Relaxed surfaces of Mg2SbInTe2 (P3m1)

Miller indices refer to the conventional cell with roughly a = 4.6 Å, c = 11.2 Å. A slab's termination, or an adsorbate's site, needn't be the most stable one. Unless it was free, the lattice is the bulk crystal's, which may come from another functional.

A (01-14) slab (5 In, 10 Mg, 5 Sb and 10 Te atoms), relaxed in r2SCAN+rVV10 with the first 6 atoms held:
30
Lattice="4.5794 0 0 0 19.4383 0 0 0 23.5685" pbc="T T F"
Mg 0 0.009 11.803
Sb 2.29 4.872 11.799
In 0 6.481 11.815
Te 2.29 11.384 11.754
Mg 0 12.989 11.774
Te 2.29 17.828 11.803
Sb 2.29 17.613 6.858
Te 2.29 4.763 7.035
Te 2.29 11.306 7.075
In 0 18.957 7.662
Mg 0 6.024 7.789
Mg 0 12.63 7.755
Mg 2.29 9.809 9.379
Mg 2.29 16.338 9.358
Sb 0 1.626 9.515
In 2.29 3.231 9.466
Te 0 8.198 9.482
Te 0 14.669 9.581
Te 0 14.674 14.013
Te 0 1.646 14.09
Sb 0 8.133 14.103
Mg 2.29 3.276 14.182
In 2.29 9.739 14.161
Mg 2.29 16.339 14.154
In 0 12.541 15.818
Mg 0 5.993 15.902
Mg 0 19.017 15.877
Te 2.29 4.686 16.576
Sb 2.29 11.204 16.63
Te 2.29 17.682 16.554

A (11-20) slab (5 In, 10 Mg, 5 Sb and 10 Te atoms), relaxed in r2SCAN+rVV10:
30
Lattice="7.9318 0 0 0 11.2336 0 0 0 23.4989" pbc="T T F"
Sb 7.786 2.979 6.807
Te 2.631 6.572 7.035
Te 5.285 10.328 7.019
Mg 7.662 0.316 7.67
In 2.294 3.855 7.728
Mg 5.036 7.716 7.681
In 6.785 3.654 9.347
Mg 1.442 7.47 9.381
Mg 4.083 11.144 9.38
Sb 4.119 2.731 9.48
Te 6.734 6.55 9.497
Te 1.421 10.255 9.454
Sb 0.069 2.771 11.749
In 2.738 3.662 11.749
Te 2.72 6.572 11.749
Mg 5.383 7.472 11.749
Te 5.363 10.258 11.749
Mg 0.104 11.166 11.749
Sb 4.119 2.731 14.019
Te 6.734 6.55 14.002
Te 1.421 10.255 14.045
Mg 1.442 7.47 14.117
Mg 4.083 11.144 14.119
In 6.785 3.654 14.152
Mg 7.662 0.316 15.829
In 2.294 3.855 15.771
Mg 5.036 7.716 15.818
Te 2.631 6.572 16.464
Te 5.285 10.328 16.48
Sb 7.786 2.979 16.692

A (01-13) slab (5 In, 10 Mg, 5 Sb and 10 Te atoms), relaxed in r2SCAN+rVV10 with the first 10 atoms held:
30
Lattice="4.5794 0 0 -2.2897 16.3631 0 0 0 27.2474" pbc="T T F"
Te 0 8.397 11.664
Mg 2.29 9.983 11.909
Te 0 14.771 12.615
Mg 0 0.011 12.843
Sb 2.29 4.826 13.52
In 0 6.417 13.76
Te 2.29 11.28 14.387
Mg 0 12.867 14.632
Te 0 1.291 15.338
Mg 2.29 2.895 15.565
Te 0 8.958 7.125
Sb 0.001 15.367 7.747
Mg 2.29 10.121 7.965
In 0.001 0.194 8.759
Te 2.29 5.457 8.808
Mg 0 6.995 9.095
Mg 0 13.641 9.95
Te 2.289 11.984 10.016
Sb 0.002 2.013 10.906
In 2.292 3.628 10.877
Sb -0.002 7.842 16.226
In 2.288 9.414 16.576
Te -0.001 14.216 17.089
Mg 2.289 15.809 17.408
Mg 0 5.532 17.645
Te 2.289 4.112 18.218
In -0.002 11.9 18.658
Sb 2.288 10.462 19.254
Mg 2.288 1.689 19.523
Te -0.002 0.346 20.04

A (10-10) slab (8 In, 16 Mg, 8 Sb and 16 Te atoms), relaxed in r2SCAN+rVV10 with the first 16 atoms held:
48
Lattice="9.1589 0 0 0 11.2336 0 0 0 28.8817" pbc="T T F"
Mg 2.29 7.541 12.458
Mg 6.869 7.541 12.458
Te 2.29 10.314 12.458
Te 6.869 10.314 12.458
Mg 0 0.016 13.78
Mg 4.579 0.016 13.78
Sb 0 2.83 13.78
Sb 4.579 2.83 13.78
In 2.29 3.747 15.102
In 6.869 3.747 15.102
Te 2.29 6.63 15.102
Te 6.869 6.63 15.102
Mg 0 7.541 16.424
Mg 4.579 7.541 16.424
Te 0 10.314 16.424
Te 4.579 10.314 16.424
Te 2.246 6.872 7.01
Te 6.9 6.884 7.004
In 3.163 4.486 7.944
In 5.986 4.493 7.924
Mg 4.572 7.886 8.259
Te 4.576 10.597 8.324
Mg 9.154 7.707 8.438
Te 9.157 10.44 8.373
Mg 2.282 11.112 9.699
Mg 6.872 11.107 9.699
Sb 2.252 2.77 9.926
Sb 6.925 2.769 9.883
In 9.154 3.873 11.137
Te 0 6.703 11.139
Te 4.58 6.676 11.058
In 4.603 3.769 11.153
Mg 2.29 0.07 17.651
Mg 6.869 0.139 17.662
Sb 2.294 2.86 17.72
Sb 6.867 2.922 17.886
Te 4.655 6.563 19.078
Te 9.082 6.563 19.077
In 0.089 3.537 19.287
In 4.491 3.538 19.297
Mg 2.289 7.664 19.742
Mg 6.869 7.986 19.773
Te 2.287 10.276 20.368
Te 6.866 10.605 20.517
Mg 0.156 0.638 21.121
Mg 4.415 0.638 21.123
Sb 0.84 3.161 21.985
Sb 3.734 3.16 21.993
